Relaxed surfaces of RbNi5Sb3 (Cmcm)

Miller indices refer to the conventional cell with roughly a = 4.0 Å, b = 13.1 Å, c = 12.7 Å. A slab's termination, or an adsorbate's site, needn't be the most stable one. Unless it was free, the lattice is the bulk crystal's, which may come from another functional.

A (021) slab (40 Ni, 8 Rb and 24 Sb atoms), relaxed in r2SCAN:
72
Lattice="7.9929 0 0 1.9982 14.2611 0 0 0 27.4299" pbc="T T F"
Rb 5.988 12.735 8.184
Rb 2.003 12.764 8.19
Ni 2.007 8.128 8.504
Sb 7.979 2.627 9.01
Sb 4.006 2.656 9.022
Sb 3.986 9.762 8.979
Sb 8.013 9.752 8.959
Ni 2.003 1.24 9.511
Ni 5.982 1.159 9.468
Ni 3.899 7.442 9.857
Ni 8.104 7.439 9.851
Ni 6.004 8.984 10.288
Sb 2.003 5.999 10.413
Ni 4.119 4.769 10.498
Ni 7.883 4.754 10.451
Sb 6.002 6.341 10.463
Ni 1.999 9.213 10.501
Ni 2.018 3.301 10.729
Ni 5.984 3.089 10.805
Ni 7.967 0.978 11.03
Ni 4.012 1.039 11.07
Ni 3.95 11.099 11.148
Ni 8.037 11.064 11.139
Sb 7.963 13.626 11.144
Sb 4.019 13.666 11.13
Ni 2.006 12.845 12.33
Sb 8.002 3.157 12.376
Sb 5.99 10.337 12.437
Ni 5.979 12.839 12.43
Sb 4.001 3.204 12.456
Ni 6.024 4.798 12.599
Sb 2.001 10.369 12.603
Ni 1.984 4.726 12.751
Rb 3.969 7.648 13.125
Rb 8.021 7.656 13.119
Ni 4.035 11.528 13.727
Ni 7.955 11.536 13.703
Rb 1.971 1.146 14.311
Rb 6.023 1.155 14.305
Ni 8.007 4.077 14.679
Ni 3.967 4.005 14.831
Sb 1.995 12.695 14.827
Sb 5.99 5.598 14.974
Ni 6.01 10.224 15
Sb 5.999 12.726 14.993
Sb 1.989 5.646 15.054
Ni 1.99 10.218 15.1
Sb 4.027 9.437 16.286
Sb 7.97 9.397 16.299
Ni 3.953 12 16.291
Ni 8.039 11.964 16.282
Ni 2.024 7.824 16.4
Ni 5.979 7.763 16.36
Ni 4.007 5.713 16.625
Ni 7.973 5.501 16.701
Ni 5.872 4.033 16.932
Ni 1.997 13.85 16.929
Sb 3.989 2.462 16.966
Sb 7.988 2.804 17.017
Ni 2.108 4.048 16.979
Ni 5.985 14.079 17.141
Ni 1.887 1.364 17.579
Ni 6.092 1.36 17.573
Ni 7.988 7.562 17.919
Ni 4.009 7.644 17.961
Sb 5.985 6.147 18.408
Sb 2.012 6.175 18.42
Sb 3.977 13.311 18.471
Sb 8.003 13.302 18.451
Ni 7.984 0.674 18.926
Rb 1.993 10.299 19.24
Rb 6.001 10.328 19.246

A (001) slab (20 Ni, 4 Rb and 12 Sb atoms), relaxed in r2SCAN:
36
Lattice="6.7703 0 0 -2.359 7.6368 0 0 0 28.6096" pbc="T T F"
Rb 2.379 0.647 7.675
Sb 4.705 3.554 8.478
Ni 5.582 1.496 9.504
Ni 4.356 5.738 9.549
Ni 3.218 3.102 10.443
Ni 2.167 6.944 10.418
Sb 0.889 2.385 10.489
Sb -0.186 6.207 10.554
Ni 5.544 3.816 11.09
Ni 4.407 7.635 11.193
Sb 4.595 1.443 11.73
Sb 3.427 5.232 11.744
Ni 2.208 0.729 11.964
Ni 1.033 4.472 11.969
Ni -0.013 2.111 12.888
Ni -1.17 5.9 12.898
Sb 1.175 0.368 14.285
Rb 3.342 3.13 14.32
Sb -0.005 4.187 14.324
Rb 2.163 6.949 14.29
Ni 0.01 2.081 15.712
Ni -1.193 5.929 15.721
Ni 2.212 0.653 16.641
Ni 1.029 4.548 16.645
Sb 4.607 1.413 16.865
Sb 3.416 5.261 16.88
Ni 5.586 3.817 17.417
Ni 4.365 7.634 17.519
Sb 0.993 2.388 18.056
Sb -0.29 6.203 18.121
Ni 3.347 3.126 18.192
Ni 2.038 6.92 18.166
Ni 5.535 1.92 19.06
Ni 4.402 5.314 19.105
Sb 3.525 7.373 20.132
Rb 1.2 4.465 20.935

A (113) slab (40 Ni, 8 Rb and 24 Sb atoms), relaxed in r2SCAN with the first 30 atoms held:
72
Lattice="6.7703 0 0 -3.2317 17.1101 0 0 0 27.1573" pbc="T T F"
Ni 1.065 2.346 11.796
Ni 0.039 12.168 11.775
Rb 3.367 13.905 11.909
Ni 2.244 8.33 12.049
Sb 6.558 0.191 12.138
Sb 3.444 1.58 12.095
Ni 0 9.441 12.116
Ni 4.526 10.552 12.184
Rb 3.403 4.977 12.323
Ni -1.065 16.535 12.437
Ni -0.039 6.713 12.457
Sb 4.624 8.112 12.841
Sb 0.032 4.274 13.103
Ni 5.552 2.107 13.446
Ni 1.18 16.718 13.535
Ni 0.039 14.218 13.623
Sb -1.212 12.052 13.966
Sb 0.967 8.213 14.228
Ni -1.141 9.612 14.612
Ni 3.424 16.9 14.632
Rb 2.188 11.349 14.746
Ni 1.065 5.774 14.885
Sb -0.967 16.134 14.931
Ni -1.18 6.884 14.953
Ni 3.346 7.995 15.02
Sb 2.147 14.745 14.974
Rb 2.223 2.42 15.16
Ni 5.552 4.157 15.294
Ni -2.244 13.979 15.273
Sb 3.444 5.556 15.678
Rb -1.994 16.327 7.661
Ni 5.602 2.129 8.348
Sb 3.19 13.258 8.384
Sb 1.338 17.088 8.486
Rb 4.366 7.757 8.605
Ni 1.3 14.676 9.133
Sb 1.018 2.615 9.248
Sb 4.683 4.204 9.22
Ni 2.304 4.69 9.508
Ni -1.25 13.044 9.464
Ni 3.389 2.02 9.599
Ni 3.601 11.222 9.63
Ni 1.226 12.183 9.573
Ni 1.223 9.282 9.839
Sb -0.833 10.637 9.912
Sb 1.125 6.833 10.192
Ni 0.02 4.574 10.607
Ni 5.576 2.229 10.828
Ni 1.179 16.733 10.916
Sb -0.144 14.581 11.1
Sb 2.148 10.79 11.525
Sb 5.681 1.736 16.003
Ni 1.173 16.664 16.177
Ni 0 14.167 16.312
Ni -1.126 11.826 16.361
Sb 4.582 9.623 16.986
Sb -0.379 5.628 17.174
Ni 4.512 7.21 17.158
Ni 1.929 4.942 17.436
Ni 4.363 3.902 17.452
Ni 2.152 14.237 17.49
Ni 0.08 3.218 17.621
Ni 3.327 11.706 17.609
Sb -2.227 13.857 17.817
Ni 4.162 1.436 17.936
Sb 0.96 12.031 17.924
Rb 1.348 8.453 18.453
Sb 0.862 16.155 18.57
Sb 2.39 2.952 18.726
Ni -1.316 11.634 18.686
Ni -0.105 13.992 18.89
Rb 0.623 0.015 19.53

A (010) slab (20 Ni, 4 Rb and 12 Sb atoms), relaxed in r2SCAN:
36
Lattice="3.9964 0 0 0 12.7096 0 0 0 27.0669" pbc="T T F"
Rb 0 3.177 7.559
Ni 0 7.262 8.247
Ni 0 11.803 8.247
Sb 1.998 0.515 8.555
Sb 1.998 5.84 8.555
Sb 0 9.532 9.088
Ni 1.998 8.116 9.698
Ni 1.998 10.948 9.698
Ni 0 0.212 10.347
Ni 0 6.143 10.347
Ni 1.998 1.812 10.789
Ni 1.998 4.543 10.789
Sb 0 3.177 11.459
Sb 1.998 6.814 11.886
Sb 1.998 12.251 11.886
Rb 0 9.532 12.64
Ni 0 0.874 12.716
Ni 0 5.481 12.716
Rb 1.998 3.177 14.427
Ni 1.998 7.229 14.351
Ni 1.998 11.836 14.351
Sb 0 0.459 15.181
Sb 0 5.896 15.181
Sb 1.998 9.532 15.608
Ni 0 8.167 16.278
Ni 0 10.898 16.278
Ni 1.998 6.567 16.719
Ni 1.998 12.497 16.719
Ni 0 1.762 17.369
Ni 0 4.593 17.369
Sb 1.998 3.177 17.979
Sb 0 6.869 18.512
Sb 0 12.195 18.512
Ni 1.998 0.907 18.82
Ni 1.998 5.448 18.82
Rb 1.998 9.532 19.507

A (133) slab (50 Ni, 10 Rb and 30 Sb atoms), relaxed in r2SCAN with the first 33 atoms held:
90
Lattice="8.8193 0 0 -0.6699 15.4552 0 0 0 27.457" pbc="T T F"
Rb 5.093 2.053 11.589
Sb 3.55 14.218 11.641
Ni 1.663 12.535 11.663
Ni 1.605 7.983 11.762
Sb 6.936 4.832 12.275
Ni 0.67 5.448 12.266
Sb 3.223 6.065 12.257
Ni 8.554 2.913 12.771
Rb 5.066 8.843 12.944
Sb 5.94 12.133 12.892
Ni 7.826 13.817 12.869
Ni 2.393 3.824 13.084
Ni 1.605 10.253 13.332
Sb -0.26 8.552 13.365
Ni 3.386 12.342 13.472
Sb 7.703 0.677 13.578
Ni 5.168 14.431 13.612
Ni 5.05 5.405 13.859
Rb 2.377 0.385 14
Ni 7.766 10.867 14.074
Sb 0.833 12.551 14.052
Ni 7.708 6.316 14.172
Sb 4.219 3.164 14.686
Ni 6.773 3.78 14.677
Sb 0.507 4.397 14.668
Ni 5.837 1.245 15.182
Sb 3.223 10.465 15.302
Ni 5.109 12.149 15.28
Rb 2.349 7.175 15.354
Ni 8.496 2.156 15.495
Ni 7.708 8.585 15.742
Sb 5.843 6.884 15.776
Ni 0.67 10.674 15.882
Rb -0.121 3.938 7.344
Rb 1.828 12.25 7.696
Sb 3.198 0.314 7.822
Sb 3.662 4.216 7.936
Ni 4.901 2.121 8.54
Sb 7.079 1.125 8.909
Sb 5.267 12.527 8.863
Ni 7.014 14.223 8.931
Ni 0.711 0.613 9.027
Ni 2.535 2.358 9.04
Sb 5.212 7.849 8.973
Ni 4.459 14.923 9.24
Ni 5.589 4.583 9.418
Ni 7.175 6.399 9.428
Ni 4.457 10.162 9.43
Ni 3.552 6.059 9.582
Ni 2.789 8.285 9.624
Sb 0.874 6.577 9.761
Rb 7.779 10.226 10.098
Ni 2.668 0.04 10.275
Ni 2.142 4.422 10.49
Sb -0.013 13.876 10.488
Sb 2.386 10.289 10.928
Ni 5.431 6.285 11.057
Ni 4.267 11.917 11.076
Ni 5.998 13.975 11.119
Ni 8.238 0.563 11.17
Sb 1.426 2.142 11.174
Ni 7.831 7.061 11.548
Ni 2.522 12.784 15.936
Sb 4.384 14.498 16.099
Ni 2.338 3.723 16.271
Ni 4.887 4.698 16.544
Sb 6.809 10.845 16.475
Rb 7.779 14.124 16.53
Ni 4.86 9.158 16.581
Sb 1.594 1.383 16.891
Ni 4.087 1.927 16.99
Sb 6.514 2.842 17.069
Ni 2.429 14.877 17.608
Ni 2.422 10.113 17.724
Sb 0.384 8.539 17.855
Ni 4.817 6.91 17.954
Ni 5.947 0.588 18.103
Ni 6.736 8.834 18.062
Ni 8.409 1.887 18.216
Ni -0.236 10.883 18.157
Sb 1.586 12.516 18.232
Sb 3.118 5.1 18.312
Ni 2.518 7.555 18.463
Ni 2.249 2.816 18.751
Sb 4.378 9.088 19.075
Ni 1.383 0.483 19.188
Rb 8.073 5.337 19.202
Sb 3.86 1.021 19.471
Rb 5.064 12.599 19.531
Sb 7.782 0.185 19.794

A (134) slab (50 Ni, 10 Rb and 30 Sb atoms), relaxed in r2SCAN with the first 30 atoms held:
90
Lattice="8.8193 0 0 2.0465 17.2919 0 0 0 26.5389" pbc="T T F"
Ni 1.663 1.139 11.506
Ni 7.884 4.733 11.545
Sb 3.55 2.809 11.718
Sb 0.93 6.422 11.749
Ni 4.439 9.607 11.698
Rb 4.423 6.074 12.125
Rb 7.112 14.597 12.259
Sb 1.786 14.249 12.636
Sb 5.94 0.57 12.666
Ni 7.096 11.064 12.686
Ni 3.652 15.938 12.84
Ni 7.826 2.24 12.879
Ni 9.755 11.922 13.123
Sb 6.266 8.73 13.193
Ni 3.386 0.696 13.269
Ni 8.819 9.342 13.269
Sb 2.553 9.953 13.346
Ni 7.884 6.761 13.416
Ni 5.168 2.745 13.699
Ni 9.813 16.443 13.66
Sb 0.833 0.821 13.873
Sb 7.033 4.434 13.903
Ni 1.723 7.619 13.853
Rb 1.707 4.086 14.28
Rb 4.396 12.609 14.413
Ni 4.38 9.076 14.841
Sb 7.889 12.261 14.79
Sb 5.27 15.874 14.821
Ni 5.109 0.253 15.033
Ni 9.755 13.951 14.994
Rb 1.674 1.261 7.428
Sb 2.391 4.686 8.189
Sb 5.171 1.141 8.531
Ni 4.037 14.939 8.62
Rb 7.501 8.402 8.652
Sb 2.871 12.726 8.767
Sb 7.85 13.832 8.796
Ni 6.963 2.761 8.865
Ni 4.245 6.136 9.003
Ni 6.37 15.868 9.034
Ni 8.842 4.783 9.219
Ni 5.467 13.272 9.224
Ni 4.519 10.901 9.302
Ni 4.339 3.463 9.362
Sb 6.371 5.05 9.465
Sb 3.635 8.568 9.475
Ni 1.954 6.697 9.591
Rb 9.87 16.471 9.771
Ni 7.25 11.794 10.007
Ni 9.715 13 10.382
Sb 8.745 2.557 10.51
Sb 4.461 16.294 10.539
Ni 1.887 4.262 10.645
Ni 4.299 0.625 10.774
Sb 9.073 10.616 11.033
Ni 3.555 13.897 10.958
Ni 6.053 2.748 11.172
Ni 2.693 11.406 11.166
Ni 1.878 8.705 11.292
Sb 5.202 11.984 11.358
Sb 3.618 6.699 15.181
Ni 6.942 9.978 15.247
Ni 6.127 7.277 15.373
Ni 2.766 15.936 15.367
Sb 8.565 8.067 15.506
Ni 5.264 4.786 15.58
Ni 2.473 0.766 15.765
Ni 6.933 14.422 15.894
Sb 4.359 2.389 16
Sb 8.893 16.126 16.029
Ni 7.924 5.683 16.157
Ni 1.57 6.889 16.532
Rb 7.769 2.212 16.768
Ni 6.865 11.986 16.948
Sb 5.184 10.115 17.064
Sb 2.448 13.633 17.074
Ni 4.301 7.782 17.237
Ni 4.48 15.22 17.177
Ni 3.352 5.411 17.315
Ni 8.796 13.9 17.32
Ni 2.45 2.815 17.505
Ni 4.575 12.547 17.536
Sb 0.969 4.851 17.743
Ni 10.676 15.922 17.674
Sb 5.949 5.957 17.772
Ni 4.783 3.744 17.919
Rb 1.318 10.281 17.887
Sb 1.602 0.25 18.008
Sb 6.428 13.997 18.35
Rb 5.099 0.131 19.111

A (114) slab (50 Ni, 10 Rb and 30 Sb atoms), relaxed in r2SCAN:
90
Lattice="6.7703 0 0 -2.0522 19.87 0 0 0 28.2681" pbc="T T F"
Sb 0.95 1.823 8.105
Rb 4.143 7.093 8.054
Rb 4.985 15.599 8.325
Sb 3.125 12.54 8.455
Ni 3.233 0.92 8.575
Ni 2.406 18.801 9.168
Sb 1.538 16.548 9.346
Ni 5.645 1.12 9.391
Ni 1.055 8.194 9.432
Sb 0.802 5.812 9.467
Ni 3.59 10.394 9.487
Ni 5.409 12.135 9.525
Ni 1.535 14.07 9.52
Sb -0.83 9.726 9.623
Ni 1.171 11.498 9.691
Ni 0.265 3.45 9.783
Sb 4.592 18.779 10.242
Ni 1.153 1.107 10.527
Rb 3.651 3.798 10.483
Ni 0.145 18.18 10.693
Sb 3.555 0.454 10.896
Sb 2.11 9.521 11.176
Sb -0.079 13.356 11.258
Ni 2.139 6.927 11.457
Ni 1.261 15.545 11.582
Ni -0.039 8.124 11.743
Ni 2.43 17.987 11.699
Ni -0.057 5.369 11.76
Ni 4.555 9.29 11.778
Ni -0.044 10.846 11.78
Ni 5.785 0.616 12.016
Sb 0.135 2.887 12.14
Sb 4.573 6.725 12.08
Rb 3.348 12.655 12.056
Ni 4.731 18.122 12.705
Sb 3.45 15.923 12.854
Ni -0.971 15.069 12.951
Sb 0.291 17.3 13.068
Sb 0.89 6.662 13.714
Rb 2.269 0.716 13.849
Ni -0.032 12.712 13.758
Sb 5.47 10.523 13.874
Ni 5.522 8.011 14.045
Ni 1.13 4.163 14.08
Ni 5.591 5.194 14.134
Ni 1.18 15.129 14.134
Ni 5.659 2.377 14.223
Ni 3.281 6.226 14.188
Rb 2.143 9.672 14.419
Sb 3.659 19.736 14.394
Ni 2.391 17.547 14.51
Sb 3.521 3.727 14.554
Sb 2.068 12.959 15.2
Ni 3.33 15.189 15.317
Sb -1.091 14.336 15.414
Ni 4.398 12.137 15.563
Sb 4.276 7.502 16.128
Sb -0.162 3.663 16.188
Rb -0.989 17.604 16.212
Ni 5.397 9.773 16.252
Ni 6.627 1.099 16.49
Ni 4.45 2.265 16.525
Ni 4.468 5.02 16.508
Ni 2.403 19.413 16.488
Ni -0.071 12.272 16.569
Ni 1.098 14.714 16.686
Ni 2.273 3.462 16.811
Sb 2.438 16.902 17.011
Sb 2.302 0.868 17.092
Sb 0.856 9.935 17.372
Ni 2.214 12.079 17.575
Ni 3.258 9.282 17.741
Rb 0.76 6.591 17.785
Sb 4.537 11.48 18.026
Ni 4.147 6.939 18.485
Sb 5.241 0.663 18.645
Ni 1.188 18.76 18.577
Ni 0.824 16.189 18.749
Ni 3.72 18.124 18.743
Ni 3.357 2.195 18.836
Sb 3.61 4.576 18.801
Ni -1.231 19.864 18.781
Ni 5.536 9.269 18.877
Sb 0.821 13.711 18.922
Ni -0.047 11.457 19.1
Ni 1.178 9.469 19.693
Sb -0.766 17.719 19.813
Rb 4.145 14.66 19.943
Rb 0.269 3.296 20.214
Sb 3.461 8.566 20.163

A (135) slab (60 Ni, 12 Rb and 36 Sb atoms), relaxed in r2SCAN with the first 45 atoms held:
108
Lattice="8.8193 0 0 -4.0563 19.3995 0 0 0 28.2637" pbc="T T F"
Ni 7.884 3.938 11.906
Ni 1.781 7.96 12.07
Sb 0.163 9.942 12.067
Sb 4.503 15.489 12.127
Ni 2.716 10.541 12.211
Sb 0.93 5.594 12.296
Sb 5.27 11.141 12.356
Ni 3.652 13.122 12.353
Ni -2.451 17.145 12.517
Rb 4.423 5.206 12.632
Ni 4.439 8.765 12.6
Sb 1.883 19.076 12.558
Ni 7.826 1.313 12.955
Ni -0.67 19.134 13.172
Ni 3.71 17.555 13.388
Ni -1.723 10.103 13.743
Rb -1.707 13.662 13.711
Ni 5.168 1.723 13.826
Sb -3.223 19.192 13.785
Ni -0.935 5.745 13.991
Sb 6.266 7.727 13.987
Sb 1.786 13.274 14.047
Ni 0 8.327 14.132
Sb 7.033 3.379 14.216
Sb 2.553 8.926 14.276
Ni 0.935 10.908 14.273
Ni 3.652 14.93 14.437
Ni 1.723 6.55 14.52
Sb -0.833 16.861 14.478
Rb 1.707 2.992 14.552
Ni 1.053 18.498 14.875
Ni -3.386 16.919 15.092
Ni 0.993 15.341 15.309
Rb 4.396 11.447 15.632
Ni 4.38 7.889 15.664
Sb 2.88 16.977 15.706
Ni -1.605 18.908 15.747
Ni 5.168 3.531 15.911
Sb 3.55 5.513 15.908
Sb -0.93 11.06 15.968
Sb 4.317 1.165 16.137
Ni 6.103 6.112 16.052
Sb -0.163 6.711 16.197
Ni -1.781 8.693 16.194
Ni 0.935 12.716 16.358
Rb 1.923 0.983 7.585
Sb 2.444 4.386 8.52
Sb 1.827 15.698 8.471
Sb 5.362 0.95 8.768
Ni 0.719 17.826 8.949
Ni 7.169 2.512 9.208
Rb -1.099 8.063 9.218
Ni 1.297 13.578 9.406
Ni 4.279 5.73 9.547
Rb 3.956 18.114 9.586
Ni 4.436 3.159 9.665
Ni 0.115 4.369 9.686
Sb 6.468 4.727 9.877
Sb 3.034 12.031 10.044
Sb -0.998 13.393 10.031
Ni 3.563 14.539 9.988
Sb -1.492 17.529 10.133
Ni 1.963 6.18 10.184
Ni 4.707 10.24 10.213
Sb 3.618 8.04 10.302
Ni 5.403 12.882 10.489
Ni -2.538 15.262 10.519
Sb 0.136 1.938 10.737
Ni 0.192 19.306 10.76
Ni 2.03 3.675 10.919
Ni -1.572 11.213 10.96
Ni 6.043 1.962 11.313
Ni 1.755 0.175 11.427
Ni 0.956 12.309 11.598
Sb 3.565 2.024 11.849
Rb 1 15.815 11.826
Rb 7.782 0.817 16.418
Sb 5.25 14.641 16.42
Ni 7.879 4.338 16.654
Ni -1.762 16.492 16.842
Ni 2.764 14.676 16.962
Ni 1.573 5.444 17.281
Ni -2.026 12.985 17.343
Sb -0.135 14.724 17.522
Ni 4.569 16.764 17.515
Ni 2.58 1.405 17.805
Ni 3.447 3.805 17.789
Ni 4.203 6.399 18.039
Sb 5.209 8.633 17.965
Ni -1.95 10.485 18.084
Sb 5.844 4.586 18.229
Sb -2.517 18.518 18.181
Ni 5.217 2.101 18.286
Sb 1.02 3.309 18.252
Sb 2.373 11.99 18.377
Ni -0.104 12.313 18.587
Ni 4.41 13.535 18.615
Rb 0.834 17.916 18.645
Ni 4.551 10.956 18.709
Ni 7.522 2.986 18.865
Rb 1.194 8.622 18.973
Ni 0.389 1.098 19.114
Ni 1.635 14.184 19.09
Ni 4.085 18.22 19.383
Sb 3.464 15.734 19.523
Sb -2.43 12.281 19.748
Sb 6.881 0.91 19.932
Rb -1.906 15.672 20.716

A (101) slab (60 Ni, 12 Rb and 36 Sb atoms), relaxed in r2SCAN with the first 40 atoms held:
108
Lattice="12.9374 0 0 0 13.3231 0 0 0 27.3372" pbc="T T F"
Rb 2.29 5.429 11.762
Sb 11.669 5.429 11.762
Rb 4.179 12.09 11.762
Sb 7.737 12.09 11.762
Ni 5.892 4.113 12.176
Ni 0.577 10.774 12.176
Ni 10.588 3.228 12.454
Ni 8.818 9.889 12.454
Sb 8.098 2.876 12.565
Sb 11.308 9.538 12.565
Ni 0 2.398 12.715
Ni 6.469 9.059 12.715
Sb 4.839 1.919 12.866
Sb 1.629 8.581 12.866
Ni 2.349 1.567 12.977
Ni 4.12 8.229 12.977
Ni 7.045 0.683 13.255
Ni 12.361 7.344 13.255
Sb 5.201 6.028 13.669
Rb 8.759 6.028 13.669
Sb 1.268 12.69 13.669
Rb 10.648 12.69 13.669
Ni 12.361 4.712 14.082
Ni 7.045 11.373 14.082
Ni 4.12 3.827 14.361
Ni 2.349 10.489 14.361
Sb 1.629 3.476 14.471
Sb 4.839 10.137 14.471
Ni 6.469 2.997 14.622
Ni 0 9.658 14.622
Sb 11.308 2.518 14.772
Sb 8.098 9.18 14.772
Ni 8.818 2.167 14.883
Ni 10.588 8.828 14.883
Ni 0.577 1.282 15.161
Ni 5.892 7.944 15.161
Rb 2.29 6.627 15.575
Sb 11.669 6.627 15.575
Rb 4.179 13.289 15.575
Sb 7.737 13.289 15.575
Rb 2.809 3.714 7.253
Sb 12.19 3.789 8.03
Rb 8.76 5.384 8.231
Sb 8.234 1.765 8.614
Sb 11.198 8.182 8.659
Sb 4.641 0.561 8.811
Ni 5.991 2.653 8.808
Ni 0.408 9.38 8.804
Rb 10.327 11.803 8.754
Sb 1.621 7.242 8.922
Ni 0.005 1.528 9.14
Ni 10.485 2.391 9.136
Ni 8.803 8.742 9.073
Ni 6.495 7.891 9.266
Ni 2.278 0.356 9.413
Ni 12.358 6.02 9.408
Ni 4.028 6.992 9.508
Ni 6.896 13.231 9.66
Sb 5.304 4.827 9.791
Sb 1.155 11.48 9.786
Ni 4.163 2.514 10.449
Ni 7.157 10.056 10.384
Ni 12.365 3.506 10.486
Ni 2.308 9.167 10.477
Sb 4.804 9.052 10.625
Sb 1.703 2.36 10.705
Ni 0.002 8.208 10.883
Ni 8.845 1.011 10.96
Ni 6.479 1.837 10.98
Ni 10.573 7.59 11.036
Sb 11.34 1.186 11.064
Sb 8.096 7.803 11.14
Ni 0.632 0.077 11.34
Ni 5.8 6.738 11.375
Ni 5.837 5.317 15.998
Ni 0.669 11.98 15.962
Sb 11.311 10.914 16.197
Sb 8.066 4.208 16.273
Ni 8.833 11.127 16.301
Ni 12.927 3.558 16.357
Ni 10.561 4.384 16.378
Ni 6.466 10.509 16.454
Sb 4.766 3.035 16.632
Sb 1.664 9.666 16.712
Ni 7.041 1.888 16.851
Ni 2.305 2.881 16.888
Ni 4.16 9.55 16.86
Ni 12.25 8.661 16.954
Sb 1.164 0.568 17.547
Sb 5.314 7.237 17.551
Ni 12.511 5.486 17.677
Ni 2.441 11.726 17.83
Ni 4.191 5.039 17.924
Ni 7.048 12.697 17.929
Ni 12.912 10.827 18.071
Ni 8.921 3.003 18.202
Ni 6.464 3.867 18.197
Ni 10.603 9.976 18.264
Sb 4.848 11.476 18.415
Ni 0.478 2.741 18.529
Sb 1.828 4.834 18.526
Ni 6.06 9.338 18.533
Rb 9.079 6.915 18.583
Sb 11.172 3.629 18.724
Sb 8.208 10.536 18.678
Rb 10.646 0.01 19.106
Sb 7.216 1.606 19.308
Rb 3.659 1.68 20.084

A (021) slab (20 Ni, 4 Rb and 12 Sb atoms), relaxed in r2SCAN with the first 12 atoms held:
36
Lattice="3.9964 0 0 1.9982 14.2611 0 0 0 26.8305" pbc="T T F"
Ni 3.996 11.242 11.227
Ni 1.998 12.872 12.386
Sb 3.996 3.226 12.512
Ni 1.998 4.775 12.531
Sb 1.998 10.346 12.49
Rb 3.996 7.661 13.115
Ni 3.996 11.532 13.715
Rb 1.998 1.141 14.314
Ni 3.996 4.027 14.899
Sb 1.998 5.576 14.918
Sb 1.998 12.718 14.939
Ni 1.998 10.191 15.044
Rb 1.998 12.771 8.223
Ni 1.998 8.193 8.421
Sb 3.996 2.661 9.008
Sb 3.996 9.787 8.994
Ni 1.998 1.209 9.424
Ni 3.996 7.412 9.707
Sb 1.998 6.176 10.342
Ni 3.996 4.74 10.51
Ni 1.998 9.019 10.504
Ni 1.998 3.103 10.807
Ni 3.996 1.106 11.076
Sb 3.996 13.754 11.161
Sb 3.996 9.371 16.294
Ni 3.996 11.928 16.259
Ni 1.998 7.726 16.351
Ni 3.996 5.709 16.611
Ni 1.998 4.037 16.897
Sb 3.996 2.582 17.022
Ni 1.998 14.057 17.081
Ni 1.998 1.33 17.609
Ni 3.996 7.603 17.986
Sb 1.998 6.133 18.389
Sb 3.996 13.255 18.388
Rb 1.998 10.312 19.246

A (133) slab (50 Ni, 10 Rb and 30 Sb atoms), relaxed in r2SCAN with the first 33 atoms held:
90
Lattice="8.8193 0 0 -0.6699 15.4552 0 0 0 28.1674" pbc="T T F"
Rb 1.68 12.179 11.856
Ni 7.826 7.16 11.996
Ni 7.038 13.588 12.244
Sb 5.173 11.887 12.277
Ni 0.67 0.222 12.384
Ni 2.451 2.312 12.524
Sb 4.317 4.013 12.49
Ni 1.663 8.74 12.771
Rb 7.81 3.721 12.912
Sb 6.936 0.431 12.964
Ni 4.38 14.202 12.986
Ni 4.322 9.651 13.084
Sb 0.833 6.5 13.598
Ni 3.386 7.116 13.589
Sb 5.94 7.732 13.58
Ni 2.451 4.581 14.094
Ni 2.393 0.03 14.192
Sb -0.163 13.801 14.214
Rb 7.782 10.511 14.266
Ni 5.109 5.492 14.407
Sb 2.456 10.219 14.688
Ni 4.322 11.92 14.654
Ni 6.103 14.01 14.794
Ni 8.554 0.644 14.934
Sb 1.6 2.345 14.9
Ni 7.766 7.072 15.182
Rb 5.093 2.053 15.322
Ni 1.663 12.535 15.396
Sb 3.55 14.218 15.374
Ni 1.605 7.983 15.495
Sb 6.936 4.832 16.008
Ni 0.67 5.448 15.999
Sb 3.223 6.065 15.99
Ni 7.34 12.013 8.351
Sb 2.434 10.85 8.624
Sb 6.274 9.777 8.701
Rb 4.223 13.9 8.657
Ni 0.765 12.675 8.776
Ni -0.012 10.353 9.045
Sb 5.78 1.819 9.183
Rb 2.103 5.433 9.179
Ni 7.948 8.041 9.511
Ni 7.674 3.283 9.83
Sb 7.727 13.864 9.899
Sb 7.092 5.748 9.958
Ni 1.749 8.974 10.032
Ni 0.94 15.235 10.009
Ni 3.438 2.024 10.198
Ni 5.373 3.973 10.332
Ni 4.303 10.331 10.271
Sb 0.966 2.171 10.395
Ni 7.673 0.762 10.556
Ni 6.954 11.347 10.675
Sb 3.644 8.043 11.195
Ni 6.086 8.872 11.241
Sb -0.253 9.491 11.363
Ni 5.283 1.711 11.691
Ni 5.301 6.204 11.699
Sb 3.315 0.023 11.787
Ni 8.577 2.897 16.476
Sb 5.911 12.076 16.611
Ni 7.827 13.714 16.577
Rb 5.05 8.817 16.663
Ni 2.418 3.838 16.902
Sb -0.143 8.504 17.115
Ni 1.661 10.279 17.057
Sb 7.721 0.524 17.233
Ni 3.424 12.269 17.168
Ni 5.169 14.361 17.283
Ni 5.009 5.486 17.628
Ni 7.678 10.876 17.837
Sb 0.79 12.574 17.805
Ni 7.649 6.323 17.888
Rb 2.31 0.518 18.015
Ni 6.672 3.853 18.305
Sb 0.44 4.356 18.447
Sb 4.258 3.274 18.563
Ni 5.818 1.298 18.661
Ni 8.118 2.181 18.895
Ni 5.173 11.954 19.05
Ni 7.602 8.686 19.238
Sb 3.16 10.339 19.187
Ni 0.693 10.577 19.382
Ni 2.581 12.698 19.462
Sb 5.907 6.891 19.583
Sb 4.359 14.369 19.611
Ni 5.302 9.349 19.743
Rb 2.154 6.997 19.994
Sb 7.148 10.875 20.335
Rb 7.872 14.35 20.683
